Relaxed structures: SrS3

In SrS3, every S atom was replaced by Se or Te. Each began in the structure of SrS3, and the atoms and the lattice relaxed within its symmetry.

SrS3 (P-421m), relaxed in WC (GPAW):
{"group": "P-42_1m", "cell": {"a": 6.653, "c": 3.856}, "sites": [["S", "2c", 0, 0.5, 0.8049], ["S", "4e", 0.1874, 0.6874, 0.5118], ["Sr", "2a", 0, 0, 0]]}

SrSe3 (P-421m), relaxed in WC (GPAW):
{"group": "P-42_1m", "cell": {"a": 7.089, "c": 3.926}, "sites": [["Se", "2c", 0, 0.5, 0.8508], ["Se", "4e", 0.1979, 0.6979, 0.4987], ["Sr", "2a", 0, 0, 0]]}

SrTe3 (P4/mbm), relaxed in PBEsol (Quantum ESPRESSO):
{"group": "P4/mbm", "cell": {"a": 7.773, "c": 4.116}, "sites": [["Sr", "2a", 0, 0, 0], ["Te", "2d", 0, 0.5, 0], ["Te", "4h", 0.2006, 0.7006, 0.5]]}

SrTe3 (P4/mbm), relaxed in r2SCAN (VASP) (doubtful: the cell's symmetry or starting geometry may have kept it from a lower structure):
{"group": "P4/mbm", "cell": {"a": 7.96, "c": 4.176}, "sites": [["Sr", "2a", 0, 0, 0], ["Te", "2d", 0, 0.5, 0], ["Te", "4h", 0.1958, 0.6958, 0.5]]}

SrTe3 (P4/mbm), relaxed in WC (GPAW):
{"group": "P4/mbm", "cell": {"a": 7.777, "c": 4.111}, "sites": [["Sr", "2a", 0, 0, 0], ["Te", "2d", 0, 0.5, 0], ["Te", "4h", 0.2004, 0.7004, 0.5]]}

SrSe3 (P-421m), held on the lattice of SrS3, relaxed in HSE06 (VASP):
{"group": "P-42_1m", "cell": {"a": 6.737, "c": 3.967}, "sites": [["Se", "2c", 0, 0.5, 0.8533], ["Se", "4e", 0.2017, 0.7017, 0.512], ["Sr", "2a", 0, 0, 0]]}

SrSe3 (P-421m), held on the lattice of SrS3, relaxed in PBEsol (Quantum ESPRESSO):
{"group": "P-42_1m", "cell": {"a": 6.644, "c": 3.856}, "sites": [["Se", "2c", 0, 0.5, 0.884], ["Se", "4e", 0.2027, 0.7027, 0.5045], ["Sr", "2a", 0, 0, 0]]}

SrSe3 (P-421m), held on the lattice of SrS3, relaxed in r2SCAN (VASP):
{"group": "P-42_1m", "cell": {"a": 6.75, "c": 3.964}, "sites": [["Se", "2c", 0, 0.5, 0.8596], ["Se", "4e", 0.2019, 0.7019, 0.5123], ["Sr", "2a", 0, 0, 0]]}

SrSe3 (P-421m), held on the lattice of SrS3, relaxed in WC (GPAW):
{"group": "P-42_1m", "cell": {"a": 6.653, "c": 3.856}, "sites": [["Se", "2c", 0, 0.5, 0.8855], ["Se", "4e", 0.2026, 0.7026, 0.5041], ["Sr", "2a", 0, 0, 0]]}
